Relaxed crystal structures

Ba3O(OH)4 (P-3m1), relaxed in optB86b-vdW:
{"group": "P-3m1", "cell": {"a": 4.07, "c": 13.76}, "sites": [["Ba", "1a", 0, 0, 0], ["Ba", "2d", "1/3", "2/3", 0.3871], ["O", "1b", 0, 0, 0.5], ["O", "2d", "1/3", "2/3", 0.0929], ["O", "2d", "1/3", "2/3", 0.7069], ["H", "2d", "1/3", "2/3", 0.1635], ["H", "2d", "1/3", "2/3", 0.7777]]}

BaCO3 (R3m), relaxed in optB86b-vdW:
{"group": "R3m", "cell": {"a": 5.38, "c": 8.722}, "sites": [["Ba", "3a", 0, 0, 0], ["C", "3a", 0, 0, 0.4352], ["O", "9b", 0.1393, -0.1393, 0.4319]]}

BaTeO3 (R3m), relaxed in optB86b-vdW:
{"group": "R3m", "cell": {"a": 6.281, "c": 7.463}, "sites": [["Ba", "3a", 0, 0, 0], ["Te", "3a", 0, 0, 0.5001], ["O", "9b", 0.1509, -0.1509, 0.36]]}

BaTeO3 (R3c), relaxed in optB86b-vdW:
{"group": "R3c", "cell": {"a": 6.446, "c": 14.392}, "sites": [["Ba", "6a", 0, 0, 0], ["Te", "6a", 0, 0, 0.2437], ["O", "18b", -0.049, 0.2256, 0.1729]]}

Ba(IO3)2 (R3), relaxed in optB86b-vdW:
{"group": "R3", "cell": {"a": 6.27, "c": 15.078}, "sites": [["Ba", "3a", 0, 0, 0], ["I", "3a", 0, 0, 0.2521], ["I", "3a", 0, 0, 0.7481], ["O", "9b", -0.1036, 0.1914, 0.1946], ["O", "9b", -0.2183, 0.0651, 0.6896]]}

Ba(IO3)2 (Cm), relaxed in optB86b-vdW:
{"group": "Cm", "cell": {"a": 6.39, "b": 6.27, "c": 8.542, "beta": 91.98}, "sites": [["Ba", "2a", 0, 0, 0], ["I", "2a", 0.4979, 0, 0.2448], ["I", "2a", 0.4378, 0, 0.719], ["O", "2a", 0.5747, 0, 0.0366], ["O", "2a", 0.3442, 0, 0.5155], ["O", "4b", 0.3129, 0.2215, 0.2141], ["O", "4b", 0.2795, 0.2207, 0.7947]]}

Ba(BrO3)2 (Cm), relaxed in optB86b-vdW:
{"group": "Cm", "cell": {"a": 6.547, "b": 6.072, "c": 8.621, "beta": 86.64}, "sites": [["Ba", "2a", 0, 0, 0], ["Br", "2a", 0.4603, 0, 0.2332], ["Br", "2a", 0.4168, 0, 0.7095], ["O", "2a", 0.5736, 0, 0.0492], ["O", "2a", 0.3187, 0, 0.5372], ["O", "4b", 0.3024, 0.217, 0.2199], ["O", "4b", 0.301, 0.2174, 0.8051]]}

Ba2MoO5 (P4mm), relaxed in optB86b-vdW:
{"group": "P4mm", "cell": {"a": 5.948, "c": 3.944}, "sites": [["Ba", "2c", 0.5, 0, 0], ["Mo", "1a", 0, 0, 0.4972], ["O", "1a", 0, 0, 0.956], ["O", "4d", 0.2244, 0.2244, 0.4326]]}

Ba(IO3)2 (Cm), relaxed in optB86b-vdW:
{"group": "Cm", "cell": {"a": 6.211, "b": 5.95, "c": 9.365, "beta": 106.87}, "sites": [["Ba", "2a", 0, 0, 0], ["I", "2a", 0.5807, 0, 0.25], ["I", "2a", 0.4869, 0, 0.6814], ["O", "2a", 0.5516, 0, 0.0474], ["O", "2a", 0.6268, 0, 0.5353], ["O", "4b", 0.3779, 0.2336, 0.2283], ["O", "4b", 0.6401, 0.2338, 0.7935]]}

Ba(IO3)2 (Cm), relaxed in r2SCAN:
{"group": "Cm", "cell": {"a": 6.499, "b": 6.372, "c": 8.567, "beta": 90.7}, "sites": [["Ba", "2a", 0, 0, 0], ["I", "2a", 0.4931, 0, 0.241], ["I", "2a", 0.4409, 0, 0.7191], ["O", "2a", 0.5832, 0, 0.0398], ["O", "2a", 0.3443, 0, 0.5223], ["O", "4b", 0.3152, 0.2149, 0.2118], ["O", "4b", 0.2924, 0.2145, 0.8]]}
